Relaxed structures from a DFT study of SiH2(NEt2)2 adsorbed on hydroxylated anatase TiO2(001), with 4.7 terminal OH per nm²

They can include metastable forms and reference structures, such as a clean host or a free molecule. Learned potentials proposed many of the starting structures, and made any amorphous part.

A slab (C8H46N2O156SiTi72), relaxed in r2SCAN+rVV10 with the first 126 atoms held:
285
Lattice="16.0162 0 0 0 16.0162 0 0 0 36" pbc="T T F"
H 9.958 5.551 5
H 1.95 13.559 5
H 14.754 0.463 5.51
H 6.746 8.471 5.51
H 10.25 1.409 5.616
H 2.242 9.417 5.616
O 10.219 4.954 5.709
H 6.497 6.484 5.725
O 2.211 12.962 5.709
H 14.505 14.492 5.725
H 12.298 1.502 5.768
O 13.131 2.053 5.821
H 9.249 3.735 5.76
O 5.84 5.739 5.788
O 7.384 7.803 5.818
H 4.29 9.51 5.768
O 5.123 10.061 5.821
H 1.241 11.743 5.76
O 13.848 13.747 5.788
O 15.392 15.811 5.818
O 10.915 0.749 5.883
O 8.667 2.93 5.881
O 2.907 8.757 5.883
O 0.658 10.938 5.881
O 6.492 1.167 6.598
O 1.571 1.506 6.622
O 3.839 3.863 6.621
O 14.852 4.218 6.598
O 1.2 6.479 6.627
O 14.5 9.176 6.598
O 9.579 9.515 6.622
O 11.848 11.871 6.621
O 6.844 12.226 6.598
O 9.208 14.487 6.627
O 12.167 6.858 6.658
O 4.159 14.866 6.658
Ti 13.693 2.987 7.22
Ti 5.073 5.052 7.205
Ti 11.011 5.653 7.233
Ti 5.685 10.995 7.22
Ti 13.081 13.06 7.205
Ti 3.003 13.661 7.233
Ti 0.365 0.361 7.269
Ti 7.715 2.343 7.252
Ti 2.356 7.69 7.28
Ti 8.373 8.369 7.269
Ti 15.723 10.351 7.252
Ti 10.364 15.698 7.28
Ti 5.368 0.027 7.417
Ti 2.706 2.705 7.414
Ti 0.011 5.345 7.405
Ti 13.376 8.035 7.417
Ti 10.714 10.713 7.414
Ti 8.019 13.353 7.405
O 12.133 4.129 7.643
O 9.47 6.822 7.65
O 4.125 12.137 7.643
O 1.462 14.83 7.65
O 6.531 3.824 7.693
O 3.888 6.589 7.657
O 14.539 11.832 7.693
O 11.896 14.597 7.657
O 9.057 1.023 7.778
O 4.028 1.355 7.785
O 14.994 1.624 7.752
O 1.326 3.99 7.78
O 14.694 6.686 7.775
O 1.049 9.031 7.778
O 12.036 9.363 7.785
O 6.986 9.632 7.752
O 9.335 11.998 7.78
O 6.686 14.694 7.775
O 0.06 0.046 9.237
O 10.711 0.019 9.233
O 8.052 2.701 9.218
O 13.377 2.707 9.204
O 5.367 5.364 9.187
O 10.733 5.395 9.197
O 2.703 8.027 9.233
O 8.069 8.054 9.237
O 0.044 10.709 9.218
O 5.369 10.715 9.204
O 2.725 13.403 9.197
O 13.375 13.373 9.187
O 5.392 0.047 9.333
O 2.711 2.708 9.337
O 0.035 5.372 9.328
O 13.4 8.055 9.333
O 10.719 10.716 9.337
O 8.043 13.38 9.328
Ti 6.707 4.029 9.633
Ti 12.032 4.013 9.639
Ti 4.057 6.707 9.639
Ti 9.362 6.693 9.65
Ti 4.024 12.021 9.639
Ti 14.715 12.037 9.633
Ti 1.354 14.701 9.65
Ti 12.065 14.715 9.639
Ti 4.034 1.363 9.728
Ti 9.363 1.35 9.663
Ti 14.718 1.375 9.658
Ti 1.37 4.038 9.727
Ti 14.708 6.693 9.728
Ti 1.355 9.358 9.663
Ti 6.71 9.383 9.658
Ti 12.042 9.371 9.728
Ti 9.378 12.046 9.727
Ti 6.7 14.701 9.728
O 2.705 0.021 10.096
O 8.034 0.018 10.125
O 13.389 0.027 10.058
O 0.03 2.708 10.119
O 5.373 2.7 10.103
O 10.705 2.7 10.059
O 2.707 5.369 10.093
O 8.041 5.367 10.06
O 13.372 5.361 10.093
O 0.026 8.026 10.125
O 5.381 8.035 10.058
O 10.713 8.029 10.096
O 2.697 10.708 10.059
O 8.038 10.716 10.119
O 13.381 10.708 10.103
O 0.033 13.375 10.06
O 5.364 13.369 10.093
O 10.715 13.377 10.093
O 12.061 4.012 11.602
O 9.362 6.694 11.635
O 4.04 12.029 11.609
O 1.355 14.707 11.635
O 4.042 1.359 11.687
O 9.384 1.367 11.693
O 14.705 1.355 11.658
O 1.364 4.03 11.67
O 6.726 4.02 11.68
O 4.04 6.709 11.675
O 14.705 6.698 11.699
O 1.358 9.39 11.693
O 6.697 9.364 11.65
O 12.038 9.375 11.69
O 9.379 12.028 11.67
O 14.718 12.048 11.682
O 6.704 14.7 11.698
O 12.067 14.701 11.672
Ti 2.695 0.014 12.026
Ti 0.022 2.687 12.038
Ti 13.37 5.357 12.029
Ti 10.687 8.028 12.033
Ti 8.032 10.683 12.044
Ti 5.368 13.356 12.03
Ti 13.367 0.015 12.1
Ti 8.06 0.052 12.124
Ti 5.392 2.712 12.125
Ti 10.725 2.705 12.073
Ti 2.716 5.374 12.093
Ti 8.016 5.368 12.102
Ti 5.373 8.024 12.114
Ti 0.045 8.066 12.125
Ti 2.723 10.702 12.081
Ti 13.387 10.721 12.131
Ti 0.027 13.356 12.092
Ti 10.719 13.369 12.097
O 1.376 1.37 12.426
O 14.707 4.02 12.434
O 12.031 6.685 12.419
O 9.354 9.349 12.44
O 6.694 12.022 12.436
O 4.028 14.696 12.418
O 12.059 1.345 12.541
O 4.056 4.048 12.539
O 9.404 4.044 12.497
O 1.358 6.706 12.529
O 6.701 6.684 12.537
O 4.025 9.371 12.527
O 1.385 12.074 12.508
O 12.056 12.053 12.549
O 9.376 14.711 12.532
O 6.711 1.351 12.578
O 14.711 9.367 12.582
O 14.751 14.741 12.551
O 2.698 0.02 13.974
O 0.028 2.685 13.994
O 11.033 3.012 13.96
O 2.407 5.085 13.989
O 13.338 5.322 13.979
O 10.701 8.02 13.978
O 8.038 10.702 13.997
O 2.969 10.998 13.988
O 10.397 13.075 13.99
O 5.335 13.342 13.977
O 13.471 0.108 14.116
O 5.197 2.541 14.072
O 8.223 5.485 14.074
O 15.955 7.906 14.12
O 5.533 8.229 14.05
O 13.194 10.553 14.081
O 0.163 13.479 14.092
O 7.956 15.918 14.121
Ti 1.376 1.364 14.34
Ti 12.05 6.707 14.338
Ti 4.047 14.713 14.337
Ti 14.695 4.013 14.351
Ti 9.73 4.366 14.443
Ti 9.357 9.349 14.381
Ti 6.697 12.025 14.357
Ti 12.343 1.681 14.51
Ti 3.706 3.718 14.508
Ti 1.033 6.367 14.477
Ti 4.349 9.703 14.51
Ti 11.688 11.709 14.526
Ti 1.709 12.378 14.466
Ti 9.047 14.374 14.484
Ti 15.008 15.017 14.503
Ti 6.401 1.067 14.557
Ti 7 7.006 14.558
Ti 14.402 9.078 14.562
O 0.195 0.161 15.095
O 15.836 5.206 15.121
O 10.876 5.557 15.146
O 13.214 7.839 15.135
O 7.827 13.228 15.133
O 2.851 13.582 15.133
O 5.209 15.857 15.131
O 2.527 2.494 15.155
O 13.573 2.827 15.163
O 8.23 8.207 15.212
O 10.526 10.488 15.18
O 5.555 10.876 15.173
O 11.333 1.16 15.892
O 9.209 3.286 15.859
O 4.315 4.656 15.885
H 5.106 5.308 15.876
O 6.241 6.258 15.893
O 2.1 6.901 15.894
O 3.43 9.101 15.908
O 1.123 11.389 15.916
O 12.253 12.662 15.917
O 10.12 14.919 15.89
H 10.835 0.291 15.957
O 7.079 1.819 16.009
H 7.86 2.433 15.989
H 9.869 2.582 16.03
H 2.873 8.271 15.955
O 15.079 9.829 16.002
H 15.819 10.491 16.037
H 13.059 13.248 15.989
O 14.325 14.176 16.015
H 2.781 6.233 16.095
H 10.789 14.251 16.128
H 1.79 10.743 16.208
H 14.962 13.726 16.582
H 9.218 6.314 16.954
H 6.76 6.097 17.354
H 10.764 4.615 17.546
H 7.787 3.945 17.63
H 6.041 4.069 17.671
H 4.487 6.669 17.958
C 6.947 4.283 18.239
N 7.081 5.784 18.33
H 11.339 2.394 18.427
Si 8.849 6.356 18.374
C 10.856 4.48 18.625
H 9.623 2.699 18.699
H 11.88 4.77 18.882
H 4.41 5.186 18.914
C 4.695 6.238 18.937
C 10.63 3.018 18.976
H 8.684 7.704 18.963
N 9.916 5.408 19.27
C 6.152 6.437 19.303
H 6.397 7.5 19.299
H 6.948 2.502 19.391
C 6.935 3.577 19.576
H 4.066 6.745 19.671
H 10.771 2.824 20.041
H 6.038 3.8 20.154
H 7.812 3.825 20.175
H 6.378 6.052 20.3
C 9.98 5.508 20.727
H 11.6 6.941 20.801
H 12.12 5.268 21.037
H 9.201 6.206 21.05
H 9.73 4.542 21.184
C 11.327 5.985 21.251
H 11.281 6.111 22.334

A slab (C8H46N2O156SiTi72), relaxed in r2SCAN+rVV10 with the first 126 atoms held:
285
Lattice="16.0162 0 0 0 16.0162 0 0 0 36" pbc="T T F"
H 9.958 5.551 5
H 1.95 13.559 5
H 14.754 0.463 5.51
H 6.746 8.471 5.51
H 10.25 1.409 5.616
H 2.242 9.417 5.616
O 10.219 4.954 5.709
H 6.497 6.484 5.725
O 2.211 12.962 5.709
H 14.505 14.492 5.725
H 12.298 1.502 5.768
O 13.131 2.053 5.821
H 9.249 3.735 5.76
O 5.84 5.739 5.788
O 7.384 7.803 5.818
H 4.29 9.51 5.768
O 5.123 10.061 5.821
H 1.241 11.743 5.76
O 13.848 13.747 5.788
O 15.392 15.811 5.818
O 10.915 0.749 5.883
O 8.667 2.93 5.881
O 2.907 8.757 5.883
O 0.658 10.938 5.881
O 6.492 1.167 6.598
O 1.571 1.506 6.622
O 3.839 3.863 6.621
O 14.852 4.218 6.598
O 1.2 6.479 6.627
O 14.5 9.176 6.598
O 9.579 9.515 6.622
O 11.848 11.871 6.621
O 6.844 12.226 6.598
O 9.208 14.487 6.627
O 12.167 6.858 6.658
O 4.159 14.866 6.658
Ti 13.693 2.987 7.22
Ti 5.073 5.052 7.205
Ti 11.011 5.653 7.233
Ti 5.685 10.995 7.22
Ti 13.081 13.06 7.205
Ti 3.003 13.661 7.233
Ti 0.365 0.361 7.269
Ti 7.715 2.343 7.252
Ti 2.356 7.69 7.28
Ti 8.373 8.369 7.269
Ti 15.723 10.351 7.252
Ti 10.364 15.698 7.28
Ti 5.368 0.027 7.417
Ti 2.706 2.705 7.414
Ti 0.011 5.345 7.405
Ti 13.376 8.035 7.417
Ti 10.714 10.713 7.414
Ti 8.019 13.353 7.405
O 12.133 4.129 7.643
O 9.47 6.822 7.65
O 4.125 12.137 7.643
O 1.462 14.83 7.65
O 6.531 3.824 7.693
O 3.888 6.589 7.657
O 14.539 11.832 7.693
O 11.896 14.597 7.657
O 9.057 1.023 7.778
O 4.028 1.355 7.785
O 14.994 1.624 7.752
O 1.326 3.99 7.78
O 14.694 6.686 7.775
O 1.049 9.031 7.778
O 12.036 9.363 7.785
O 6.986 9.632 7.752
O 9.335 11.998 7.78
O 6.686 14.694 7.775
O 0.06 0.046 9.237
O 10.711 0.019 9.233
O 8.052 2.701 9.218
O 13.377 2.707 9.204
O 5.367 5.364 9.187
O 10.733 5.395 9.197
O 2.703 8.027 9.233
O 8.069 8.054 9.237
O 0.044 10.709 9.218
O 5.369 10.715 9.204
O 2.725 13.403 9.197
O 13.375 13.373 9.187
O 5.392 0.047 9.333
O 2.711 2.708 9.337
O 0.035 5.372 9.328
O 13.4 8.055 9.333
O 10.719 10.716 9.337
O 8.043 13.38 9.328
Ti 6.707 4.029 9.633
Ti 12.032 4.013 9.639
Ti 4.057 6.707 9.639
Ti 9.362 6.693 9.65
Ti 4.024 12.021 9.639
Ti 14.715 12.037 9.633
Ti 1.354 14.701 9.65
Ti 12.065 14.715 9.639
Ti 4.034 1.363 9.728
Ti 9.363 1.35 9.663
Ti 14.718 1.375 9.658
Ti 1.37 4.038 9.727
Ti 14.708 6.693 9.728
Ti 1.355 9.358 9.663
Ti 6.71 9.383 9.658
Ti 12.042 9.371 9.728
Ti 9.378 12.046 9.727
Ti 6.7 14.701 9.728
O 2.705 0.021 10.096
O 8.034 0.018 10.125
O 13.389 0.027 10.058
O 0.03 2.708 10.119
O 5.373 2.7 10.103
O 10.705 2.7 10.059
O 2.707 5.369 10.093
O 8.041 5.367 10.06
O 13.372 5.361 10.093
O 0.026 8.026 10.125
O 5.381 8.035 10.058
O 10.713 8.029 10.096
O 2.697 10.708 10.059
O 8.038 10.716 10.119
O 13.381 10.708 10.103
O 0.033 13.375 10.06
O 5.364 13.369 10.093
O 10.715 13.377 10.093
O 14.705 1.36 11.646
O 12.048 4.021 11.612
O 9.363 6.699 11.634
O 4.054 12.02 11.6
O 1.353 14.701 11.637
O 4.032 1.366 11.689
O 9.363 1.383 11.692
O 1.371 4.02 11.67
O 6.71 4.04 11.682
O 4.058 6.694 11.671
O 14.712 6.693 11.697
O 1.375 9.376 11.694
O 6.694 9.366 11.658
O 12.049 9.368 11.687
O 9.374 12.037 11.671
O 14.735 12.025 11.679
O 6.695 14.707 11.699
O 12.048 14.718 11.675
Ti 2.683 0.015 12.032
Ti 0.025 2.675 12.043
Ti 13.374 5.351 12.028
Ti 10.701 8.022 12.026
Ti 8.03 10.697 12.038
Ti 5.36 13.364 12.03
Ti 13.381 0.018 12.108
Ti 8.052 0.057 12.126
Ti 5.379 2.713 12.131
Ti 10.726 2.694 12.08
Ti 8.033 5.35 12.091
Ti 2.711 5.362 12.096
Ti 5.356 8.026 12.1
Ti 0.051 8.061 12.125
Ti 2.716 10.717 12.075
Ti 13.398 10.72 12.127
Ti 0.011 13.367 12.101
Ti 10.726 13.381 12.096
O 1.346 1.34 12.435
O 14.706 4.017 12.434
O 12.037 6.691 12.418
O 9.381 9.376 12.426
O 6.699 12.03 12.436
O 4.02 14.688 12.421
O 12.03 1.363 12.523
O 4.048 4.046 12.55
O 9.394 4.069 12.507
O 1.369 6.704 12.534
O 6.741 6.733 12.549
O 4.047 9.354 12.542
O 1.397 12.053 12.501
O 12.065 12.056 12.542
O 9.365 14.713 12.529
O 14.708 14.69 12.529
O 6.701 1.359 12.583
O 14.719 9.36 12.581
O 2.705 0.022 13.973
O 13.564 0.246 14.035
O 0.021 2.684 14
O 10.96 2.975 13.995
O 2.388 5.066 13.99
O 13.349 5.34 13.976
O 10.702 8.025 13.974
O 8.039 10.696 13.993
O 3.032 11.032 13.96
O 10.423 13.1 13.994
O 5.327 13.328 13.981
O 5.183 2.544 14.082
O 8.171 5.474 14.09
O 15.96 7.903 14.122
O 5.46 8.115 14.114
O 13.207 10.551 14.076
O 0.195 13.473 14.078
O 7.947 15.916 14.12
Ti 12.056 6.708 14.336
Ti 9.379 9.37 14.34
Ti 4.039 14.712 14.344
Ti 1.351 1.336 14.371
Ti 14.706 4.021 14.352
Ti 6.688 12.023 14.353
Ti 12.361 1.699 14.501
Ti 3.678 3.699 14.527
Ti 9.714 4.373 14.465
Ti 1.038 6.364 14.485
Ti 6.994 7.009 14.502
Ti 4.334 9.692 14.51
Ti 11.711 11.723 14.518
Ti 1.721 12.373 14.459
Ti 9.043 14.379 14.478
Ti 15.007 15.006 14.536
Ti 6.392 1.068 14.563
Ti 14.41 9.077 14.561
O 15.839 5.21 15.14
O 10.864 5.568 15.13
O 13.214 7.851 15.133
O 8.198 8.168 15.095
O 7.832 13.217 15.12
O 5.207 15.846 15.137
O 0.234 0.175 15.19
O 2.511 2.481 15.179
O 13.556 2.879 15.173
O 10.532 10.498 15.154
O 5.572 10.831 15.159
O 2.851 13.582 15.151
O 11.484 1.079 15.919
O 9.113 3.406 15.926
O 4.236 4.649 15.925
O 2.109 6.904 15.892
O 3.321 9.166 15.884
O 1.207 11.283 15.862
O 12.306 12.644 15.915
H 13.08 13.31 15.877
O 14.193 14.295 15.862
O 10.109 14.924 15.893
H 10.908 0.26 15.962
O 7.066 1.822 16.003
H 7.797 2.494 16.038
H 5.044 5.234 15.993
O 6.312 6.159 16.009
H 2.825 8.298 15.955
O 15.097 9.825 16.007
H 15.892 10.425 15.997
H 2.783 6.239 16.127
H 1.883 10.599 16.052
H 10.781 14.252 16.109
H 9.776 2.769 16.24
H 6.95 5.711 16.576
H 15.237 1.732 16.981
H 15.381 12.353 17.108
H 14.19 0.385 17.299
H 14.487 14.194 17.361
H 1.062 14.56 17.38
C 14.746 1.187 17.792
H 12.98 2.396 17.816
H 2.075 1.825 17.884
H 0.816 3.06 17.871
C 15.115 12.459 18.158
H 14.172 11.93 18.302
N 14.812 13.93 18.352
C 13.77 2.108 18.509
C 1.422 2.426 18.521
Si 0.274 15.004 18.555
N 15.741 0.585 18.691
H 0.268 10.819 18.818
H 1.174 12.32 18.773
H 12.792 13.685 18.809
H 14.254 3.02 18.862
C 0.203 11.889 19.023
H 2.05 3.084 19.123
H 13.459 15.271 19.206
C 13.649 14.199 19.253
C 0.565 1.547 19.421
H 13.313 1.613 19.369
H 0.976 14.662 19.808
H 1.207 0.981 20.101
H 15.939 2.168 20.053
H 0.023 12.021 20.089
C 13.865 13.761 20.685
H 13.967 12.679 20.768
H 14.749 14.231 21.119
H 13.002 14.057 21.282

A slab (C8H46N2O156SiTi72), relaxed in r2SCAN+rVV10 with the first 126 atoms held:
285
Lattice="16.0162 0 0 0 16.0162 0 0 0 36" pbc="T T F"
H 9.958 5.551 5
H 1.95 13.559 5
H 14.754 0.463 5.51
H 6.746 8.471 5.51
H 10.25 1.409 5.616
H 2.242 9.417 5.616
O 10.219 4.954 5.709
H 6.497 6.484 5.725
O 2.211 12.962 5.709
H 14.505 14.492 5.725
H 12.298 1.502 5.768
O 13.131 2.053 5.821
H 9.249 3.735 5.76
O 5.84 5.739 5.788
O 7.384 7.803 5.818
H 4.29 9.51 5.768
O 5.123 10.061 5.821
H 1.241 11.743 5.76
O 13.848 13.747 5.788
O 15.392 15.811 5.818
O 10.915 0.749 5.883
O 8.667 2.93 5.881
O 2.907 8.757 5.883
O 0.658 10.938 5.881
O 6.492 1.167 6.598
O 1.571 1.506 6.622
O 3.839 3.863 6.621
O 14.852 4.218 6.598
O 1.2 6.479 6.627
O 14.5 9.176 6.598
O 9.579 9.515 6.622
O 11.848 11.871 6.621
O 6.844 12.226 6.598
O 9.208 14.487 6.627
O 12.167 6.858 6.658
O 4.159 14.866 6.658
Ti 13.693 2.987 7.22
Ti 5.073 5.052 7.205
Ti 11.011 5.653 7.233
Ti 5.685 10.995 7.22
Ti 13.081 13.06 7.205
Ti 3.003 13.661 7.233
Ti 0.365 0.361 7.269
Ti 7.715 2.343 7.252
Ti 2.356 7.69 7.28
Ti 8.373 8.369 7.269
Ti 15.723 10.351 7.252
Ti 10.364 15.698 7.28
Ti 5.368 0.027 7.417
Ti 2.706 2.705 7.414
Ti 0.011 5.345 7.405
Ti 13.376 8.035 7.417
Ti 10.714 10.713 7.414
Ti 8.019 13.353 7.405
O 12.133 4.129 7.643
O 9.47 6.822 7.65
O 4.125 12.137 7.643
O 1.462 14.83 7.65
O 6.531 3.824 7.693
O 3.888 6.589 7.657
O 14.539 11.832 7.693
O 11.896 14.597 7.657
O 9.057 1.023 7.778
O 4.028 1.355 7.785
O 14.994 1.624 7.752
O 1.326 3.99 7.78
O 14.694 6.686 7.775
O 1.049 9.031 7.778
O 12.036 9.363 7.785
O 6.986 9.632 7.752
O 9.335 11.998 7.78
O 6.686 14.694 7.775
O 0.06 0.046 9.237
O 10.711 0.019 9.233
O 8.052 2.701 9.218
O 13.377 2.707 9.204
O 5.367 5.364 9.187
O 10.733 5.395 9.197
O 2.703 8.027 9.233
O 8.069 8.054 9.237
O 0.044 10.709 9.218
O 5.369 10.715 9.204
O 2.725 13.403 9.197
O 13.375 13.373 9.187
O 5.392 0.047 9.333
O 2.711 2.708 9.337
O 0.035 5.372 9.328
O 13.4 8.055 9.333
O 10.719 10.716 9.337
O 8.043 13.38 9.328
Ti 6.707 4.029 9.633
Ti 12.032 4.013 9.639
Ti 4.057 6.707 9.639
Ti 9.362 6.693 9.65
Ti 4.024 12.021 9.639
Ti 14.715 12.037 9.633
Ti 1.354 14.701 9.65
Ti 12.065 14.715 9.639
Ti 4.034 1.363 9.728
Ti 9.363 1.35 9.663
Ti 14.718 1.375 9.658
Ti 1.37 4.038 9.727
Ti 14.708 6.693 9.728
Ti 1.355 9.358 9.663
Ti 6.71 9.383 9.658
Ti 12.042 9.371 9.728
Ti 9.378 12.046 9.727
Ti 6.7 14.701 9.728
O 2.705 0.021 10.096
O 8.034 0.018 10.125
O 13.389 0.027 10.058
O 0.03 2.708 10.119
O 5.373 2.7 10.103
O 10.705 2.7 10.059
O 2.707 5.369 10.093
O 8.041 5.367 10.06
O 13.372 5.361 10.093
O 0.026 8.026 10.125
O 5.381 8.035 10.058
O 10.713 8.029 10.096
O 2.697 10.708 10.059
O 8.038 10.716 10.119
O 13.381 10.708 10.103
O 0.033 13.375 10.06
O 5.364 13.369 10.093
O 10.715 13.377 10.093
O 12.053 4.017 11.607
O 9.361 6.697 11.635
O 4.045 12.025 11.607
O 1.355 14.705 11.636
O 4.042 1.357 11.687
O 9.38 1.371 11.693
O 14.707 1.354 11.657
O 1.361 4.032 11.672
O 6.713 4.035 11.678
O 4.051 6.701 11.67
O 14.707 6.695 11.699
O 1.371 9.382 11.694
O 6.699 9.361 11.659
O 12.052 9.366 11.689
O 9.37 12.04 11.67
O 14.723 12.047 11.678
O 6.7 14.701 11.7
O 12.063 14.708 11.671
Ti 2.693 0.012 12.029
Ti 0.017 2.687 12.041
Ti 13.369 5.357 12.034
Ti 10.7 8.019 12.024
Ti 8.03 10.69 12.041
Ti 5.366 13.359 12.032
Ti 13.368 0.017 12.105
Ti 8.056 0.056 12.126
Ti 5.387 2.709 12.127
Ti 10.729 2.7 12.08
Ti 2.71 5.37 12.097
Ti 8.027 5.352 12.094
Ti 5.359 8.024 12.106
Ti 0.049 8.063 12.126
Ti 2.72 10.71 12.083
Ti 13.396 10.72 12.126
Ti 0.024 13.359 12.096
Ti 10.716 13.379 12.094
O 1.378 1.374 12.426
O 14.701 4.02 12.441
O 12.033 6.685 12.427
O 9.387 9.381 12.429
O 6.699 12.025 12.44
O 4.029 14.694 12.421
O 12.06 1.355 12.536
O 4.053 4.049 12.542
O 9.395 4.055 12.499
O 1.366 6.707 12.53
O 6.731 6.721 12.543
O 4.047 9.368 12.536
O 1.388 12.068 12.507
O 12.059 12.058 12.535
O 9.374 14.717 12.53
O 14.748 14.735 12.55
O 6.713 1.361 12.577
O 14.723 9.371 12.572
O 2.684 0.006 13.973
O 0.012 2.671 13.995
O 10.984 2.976 13.974
O 2.408 5.086 13.994
O 13.328 5.322 13.986
O 10.68 8.004 13.957
O 8.033 10.682 13.997
O 2.978 10.995 13.982
O 10.412 13.094 13.989
O 5.317 13.315 13.982
O 13.473 0.112 14.102
O 5.184 2.534 14.069
O 8.147 5.444 14.085
O 15.953 7.901 14.115
O 5.451 8.11 14.097
O 13.214 10.569 14.071
O 0.15 13.463 14.092
O 7.941 15.906 14.117
Ti 1.368 1.358 14.34
Ti 9.38 9.358 14.346
Ti 4.034 14.698 14.343
Ti 14.684 4.009 14.359
Ti 12.03 6.696 14.352
Ti 6.684 12.009 14.359
Ti 12.332 1.673 14.521
Ti 3.702 3.714 14.512
Ti 9.689 4.338 14.464
Ti 1.03 6.363 14.483
Ti 6.981 6.989 14.517
Ti 4.324 9.678 14.521
Ti 11.711 11.729 14.505
Ti 1.696 12.362 14.475
Ti 9.037 14.37 14.483
Ti 15.002 15.009 14.514
Ti 6.388 1.058 14.563
Ti 14.407 9.08 14.556
O 0.188 0.146 15.097
O 2.515 2.488 15.144
O 15.836 5.198 15.117
O 10.84 5.531 15.118
O 13.203 7.853 15.101
O 8.173 8.155 15.076
O 10.539 10.497 15.126
O 7.825 13.207 15.121
O 2.833 13.569 15.141
O 5.194 15.838 15.127
O 13.556 2.829 15.165
O 5.56 10.825 15.16
O 11.368 1.122 15.91
O 9.143 3.285 15.875
O 4.303 4.635 15.898
O 2.07 6.912 15.907
O 3.364 9.127 15.91
O 1.138 11.34 15.904
O 12.275 12.649 15.914
O 10.087 14.914 15.902
H 10.835 0.276 15.977
O 7.046 1.801 16.008
H 7.802 2.448 16.05
H 5.108 5.208 16.041
H 2.822 8.288 15.978
O 15.069 9.81 16.012
H 13.075 13.238 16.02
O 14.301 14.217 16.039
H 9.815 2.625 16.131
O 6.313 6.22 16.063
H 15.813 10.466 16.059
H 2.736 6.254 16.173
H 1.806 10.685 16.18
H 10.755 14.251 16.156
H 10.698 7.951 16.532
H 14.904 13.97 16.748
H 6.935 6.108 16.795
H 13.711 6.174 16.889
H 8.225 9.918 17.088
H 9.038 6.351 17.378
H 11.8 4.168 17.546
Si 10.219 7.202 17.731
H 10.673 9.998 17.659
H 8.729 11.521 17.658
H 10.127 4.454 17.971
C 13.826 5.954 17.952
C 8.599 10.476 17.951
H 13.901 4.871 18.074
C 11.151 4.635 18.302
N 11.353 6.077 18.338
H 14.773 6.39 18.275
C 9.918 9.883 18.441
H 12.688 7.63 18.674
H 7.825 10.435 18.72
C 12.674 6.539 18.759
N 9.833 8.473 18.802
H 10.28 10.456 19.303
H 11.149 2.892 19.571
C 11.376 3.957 19.647
H 12.831 6.319 19.824
H 12.411 4.048 19.982
H 8.894 7.149 20.111
C 9.267 8.179 20.114
H 8.391 8.817 20.289
H 10.733 4.395 20.413
H 11.099 7.648 21.125
C 10.266 8.341 21.253
H 10.669 9.354 21.283
H 9.792 8.14 22.216
